Relaxed surfaces of Cr3B2 (P4/mbm)

Miller indices refer to the conventional cell with roughly a = 5.6 Å, c = 2.9 Å. A slab's termination, or an adsorbate's site, needn't be the most stable one. Unless it was free, the lattice is the bulk crystal's, which may come from another functional.

A (001) slab (24 B and 36 Cr atoms, net moment 13.5 μB), relaxed in r2SCAN with the first 28 atoms held:
60
Lattice="7.8643 0 0 0 7.8676 0 0 0 21.4635" pbc="T T F"
Cr 5.9 0.56 5.772
Cr 3.349 1.967 5.778
Cr 5.9 3.374 5.772
Cr 1.964 4.494 5.772
Cr 4.516 5.901 5.778
Cr 1.964 7.308 5.772
Cr 0.567 1.967 5.901
Cr 7.297 5.901 5.901
Cr 3.932 0 7.253
B 1.975 1.059 7.301
B 5.005 1.967 7.252
B 6.765 1.967 7.291
B 1.975 2.874 7.301
Cr 3.932 3.934 7.253
B 5.889 4.993 7.301
B 1.1 5.901 7.291
B 2.859 5.901 7.252
B 5.889 6.808 7.301
Cr 0 0 7.412
Cr 0 3.934 7.412
Cr 5.898 0.584 8.763
Cr 0.571 1.967 8.763
Cr 3.361 1.967 8.763
Cr 5.898 3.35 8.763
Cr 1.966 4.518 8.763
Cr 4.503 5.901 8.763
Cr 7.294 5.901 8.763
Cr 1.966 7.283 8.763
Cr 0 0 10.179
Cr 3.932 0 10.16
B 1.97 1.066 10.205
B 5.004 1.967 10.209
B 6.795 1.967 10.206
B 1.97 2.868 10.205
Cr 0 3.934 10.179
Cr 3.932 3.934 10.16
B 5.894 5 10.205
B 1.07 5.901 10.206
B 2.861 5.901 10.209
B 5.894 6.801 10.205
Cr 5.897 0.548 11.652
Cr 0.554 1.967 11.659
Cr 3.377 1.967 11.66
Cr 5.897 3.386 11.652
Cr 1.967 4.482 11.652
Cr 4.487 5.901 11.66
Cr 7.311 5.901 11.659
Cr 1.967 7.32 11.652
B 1.966 1.108 12.967
B 5.047 1.967 12.966
B 6.754 1.967 12.964
B 1.966 2.826 12.967
B 5.898 5.041 12.967
B 1.111 5.901 12.964
B 2.817 5.901 12.966
B 5.898 6.76 12.967
Cr 0 0 13.365
Cr 3.932 0 13.362
Cr 0 3.934 13.365
Cr 3.932 3.934 13.362

A (001) slab with F added as an adsorbate (24 B, 36 Cr and 1 F atoms, net moment 12.5 μB), relaxed in r2SCAN with the first 32 atoms held:
61
Lattice="7.8643 0 0 0 7.8676 0 0 0 21.4635" pbc="T T F"
Cr 0 0 5.596
Cr 3.932 0 5.602
Cr 0 3.934 5.596
Cr 3.932 3.934 5.602
B 1.964 1.107 5.993
B 5.046 1.967 5.994
B 6.753 1.967 5.995
B 1.964 2.827 5.993
B 5.9 5.041 5.993
B 1.111 5.901 5.995
B 2.818 5.901 5.994
B 5.9 6.761 5.993
Cr 5.898 0.55 7.31
Cr 0.554 1.967 7.303
Cr 3.374 1.967 7.3
Cr 5.898 3.384 7.31
Cr 1.966 4.483 7.31
Cr 4.491 5.901 7.3
Cr 7.31 5.901 7.303
Cr 1.966 7.318 7.31
Cr 0 0 8.763
Cr 3.932 0 8.763
B 1.966 1.063 8.763
B 4.998 1.967 8.763
B 6.799 1.967 8.763
B 1.966 2.871 8.763
Cr 0 3.934 8.763
Cr 3.932 3.934 8.763
B 5.898 4.997 8.763
B 1.066 5.901 8.763
B 2.867 5.901 8.763
B 5.898 6.805 8.763
Cr 5.903 0.569 10.198
Cr 0.565 1.967 10.184
Cr 3.362 1.967 10.196
Cr 5.903 3.365 10.198
Cr 1.971 4.496 10.196
Cr 4.502 5.901 10.182
Cr 7.301 5.901 10.18
Cr 1.971 7.305 10.197
Cr 0.003 3.941 11.574
B 2.865 5.9 11.635
Cr 0.003 7.86 11.575
Cr 3.931 0.001 11.688
B 1.968 1.058 11.669
B 5.006 1.967 11.704
B 6.768 1.967 11.675
B 1.968 2.876 11.669
Cr 3.931 3.932 11.689
B 5.881 4.997 11.659
B 1.098 5.9 11.665
B 5.881 6.804 11.659
Cr 0.569 1.967 13.085
Cr 7.28 5.9 13.056
Cr 5.885 0.559 13.196
Cr 3.345 1.967 13.176
Cr 5.885 3.375 13.196
Cr 2.017 4.521 13.179
Cr 4.499 5.9 13.19
Cr 2.019 7.279 13.179
F 2.834 5.9 14.49
